Relaxed structures: Fm-3m Xe(100) on F-43m GaAs(110)

6 cells of Xe(100) on 5 of GaAs(110), with [01-3] along [1-11]; the film is strained by +3.2% and −2.7% in the plane and +0.6% along its normal. The learned potential PET-MAD placed the film on the substrate, for up to three pairs of terminations. DFT then relaxed up to 6 Å on each side of the interface, with the rest of the substrate held and the rest of the film rigid, and the same atoms of each slab alone.

The interface (As60Ga60Xe36), relaxed in r2SCAN+rVV10:
156
Lattice="-7.9899 5.6497 0 -3.9949 -11.2994 0 0 0 56" pbc="T T F"
As -4.003 -10.071 7.065
As -7.998 -4.421 7.065
As -4.003 -4.421 7.065
As -7.998 1.229 7.065
As -4.003 1.229 7.065
Ga -6 -8.879 7.734
Ga -9.995 -3.229 7.734
Ga -6 -3.229 7.734
Ga -2.005 -3.229 7.734
Ga -6 2.421 7.734
Ga -3.996 -11.285 9.218
Ga -7.991 -5.635 9.218
Ga -3.996 -5.635 9.218
Ga -7.991 0.015 9.218
Ga -3.996 0.015 9.218
As -9.99 -7.053 9.318
As -5.995 -7.053 9.318
As -9.99 -1.403 9.318
As -5.995 -1.403 9.318
As -2 -1.403 9.318
As -3.996 -9.912 11.284
Ga -5.992 -8.489 11.316
As -7.991 -4.263 11.284
As -3.996 -4.263 11.284
Ga -9.988 -2.839 11.316
Ga -5.992 -2.839 11.316
Ga -1.998 -2.839 11.316
As -7.991 1.387 11.284
As -3.996 1.387 11.284
Ga -5.993 2.811 11.316
As -5.992 -7.062 13.298
Ga -7.99 -5.65 13.298
Ga -3.995 -5.65 13.298
As -9.987 -1.412 13.298
As -5.992 -1.412 13.298
As -1.998 -1.412 13.298
Ga -7.99 0 13.298
Ga -3.995 0 13.298
Ga 0 0 13.298
As -5.992 4.237 13.298
As -3.995 -9.887 15.295
Ga -5.992 -8.475 15.295
As -7.99 -4.237 15.295
As -3.995 -4.237 15.295
Ga -9.987 -2.825 15.295
Ga -5.992 -2.825 15.295
Ga -1.998 -2.825 15.295
As -7.99 1.412 15.295
As -3.995 1.412 15.295
Ga -5.992 2.825 15.295
As -5.992 -7.062 17.293
Ga -7.99 -5.65 17.293
Ga -3.995 -5.65 17.293
As -9.987 -1.412 17.293
As -5.992 -1.412 17.293
As -1.998 -1.412 17.293
Ga -7.99 0 17.293
Ga -3.995 0 17.293
Ga 0 0 17.293
As -5.992 4.237 17.293
As -3.995 -9.887 19.29
Ga -5.992 -8.475 19.29
As -7.99 -4.237 19.29
As -3.995 -4.237 19.29
Ga -9.987 -2.825 19.29
Ga -5.992 -2.825 19.29
Ga -1.998 -2.825 19.29
As -7.99 1.412 19.29
As -3.995 1.412 19.29
Ga -5.992 2.825 19.29
As -5.992 -7.062 21.288
Ga -7.99 -5.65 21.288
Ga -3.995 -5.65 21.288
As -9.987 -1.412 21.288
As -5.992 -1.412 21.288
As -1.998 -1.412 21.288
Ga -7.99 0 21.288
Ga -3.995 0 21.288
Ga 0 0 21.288
As -5.992 4.237 21.288
As -3.995 -9.887 23.285
Ga -5.992 -8.475 23.285
As -7.99 -4.237 23.285
As -3.995 -4.237 23.285
Ga -9.987 -2.825 23.285
Ga -5.992 -2.825 23.285
Ga -1.998 -2.825 23.285
As -7.99 1.412 23.285
As -3.995 1.412 23.285
Ga -5.992 2.825 23.285
As -5.991 -7.086 25.299
Ga -7.989 -5.664 25.265
Ga -3.992 -5.664 25.264
As -9.985 -1.436 25.298
As -5.99 -1.433 25.296
As -1.995 -1.433 25.298
Ga -7.987 -0.012 25.265
Ga -3.992 -0.009 25.269
As -5.99 4.212 25.303
Ga -7.986 5.637 25.267
As -3.995 -9.879 27.268
As -7.991 -4.231 27.264
As -3.996 -4.223 27.257
As -7.989 1.428 27.261
As -3.995 1.422 27.272
Ga -5.992 -8.459 27.36
Ga -9.986 -2.812 27.355
Ga -5.997 -2.809 27.351
Ga -1.999 -2.806 27.357
Ga -5.99 2.844 27.369
Ga -3.996 -6.046 28.831
Ga -7.995 -0.399 28.831
Ga -3.997 -0.408 28.846
Ga -7.993 5.245 28.845
Ga -7.99 -6.049 28.85
As -5.986 -7.237 29.509
As -9.99 -1.588 29.499
As -6.003 -1.596 29.5
As -1.998 -1.603 29.515
As -5.993 4.061 29.525
Xe -7.632 1.229 32.712
Xe -8.491 -4.046 32.763
Xe -7.562 -8.285 33.194
Xe -3.523 -6.329 33.2
Xe -0.581 -0.173 33.156
Xe -4.598 -2.114 33.285
Xe -8.069 -1.384 36.251
Xe -10.041 -7.006 36.402
Xe -6.091 -5.128 36.358
Xe -1.984 -3.266 36.367
Xe -4.089 -8.907 36.488
Xe -4.067 0.498 36.523
Xe -7.058 -7.961 39.551
Xe -3.063 -6.078 39.551
Xe -9.055 -4.195 39.551
Xe -5.06 -2.311 39.551
Xe -1.065 -0.428 39.551
Xe -7.058 1.455 39.551
Xe -4.061 -8.902 42.629
Xe -6.059 -5.136 42.629
Xe -2.064 -3.253 42.629
Xe -8.056 -1.37 42.629
Xe -4.061 0.514 42.629
Xe -6.059 4.28 42.629
Xe -7.071 -7.98 45.763
Xe -3.076 -6.097 45.763
Xe -9.068 -4.214 45.763
Xe -5.073 -2.331 45.763
Xe -1.078 -0.447 45.763
Xe -7.071 1.436 45.763
Xe -4.07 -8.923 48.935
Xe -6.068 -5.157 48.935
Xe -2.073 -3.273 48.935
Xe -8.065 -1.39 48.935
Xe -4.07 0.493 48.935
Xe -6.068 4.26 48.935

The strained slab of Fm-3m Xe(100) alone (Xe36), relaxed in r2SCAN+rVV10:
36
Lattice="-7.9899 5.6497 0 -3.9949 -11.2994 0 0 0 28.8" pbc="T T F"
Xe -9.069 -4.205 6.537
Xe -1.073 -0.439 6.548
Xe -7.058 1.446 6.537
Xe -7.06 -7.964 6.553
Xe -3.068 -6.088 6.558
Xe -5.071 -2.322 6.559
Xe -4.067 -8.906 9.729
Xe -6.067 -5.137 9.735
Xe -2.065 -3.254 9.729
Xe -8.056 -1.372 9.727
Xe -4.061 0.513 9.729
Xe -6.068 4.277 9.726
Xe -7.058 -7.961 12.879
Xe -3.063 -6.078 12.879
Xe -9.055 -4.195 12.879
Xe -5.06 -2.311 12.879
Xe -1.065 -0.428 12.879
Xe -7.058 1.455 12.879
Xe -4.061 -8.902 15.958
Xe -6.059 -5.136 15.958
Xe -2.064 -3.253 15.958
Xe -8.056 -1.37 15.958
Xe -4.061 0.514 15.958
Xe -6.059 4.28 15.958
Xe -7.071 -7.98 19.091
Xe -3.076 -6.097 19.091
Xe -9.068 -4.214 19.091
Xe -5.073 -2.331 19.091
Xe -1.078 -0.447 19.091
Xe -7.071 1.436 19.091
Xe -4.07 -8.923 22.263
Xe -6.068 -5.157 22.263
Xe -2.073 -3.273 22.263
Xe -8.065 -1.39 22.263
Xe -4.07 0.493 22.263
Xe -6.068 4.26 22.263
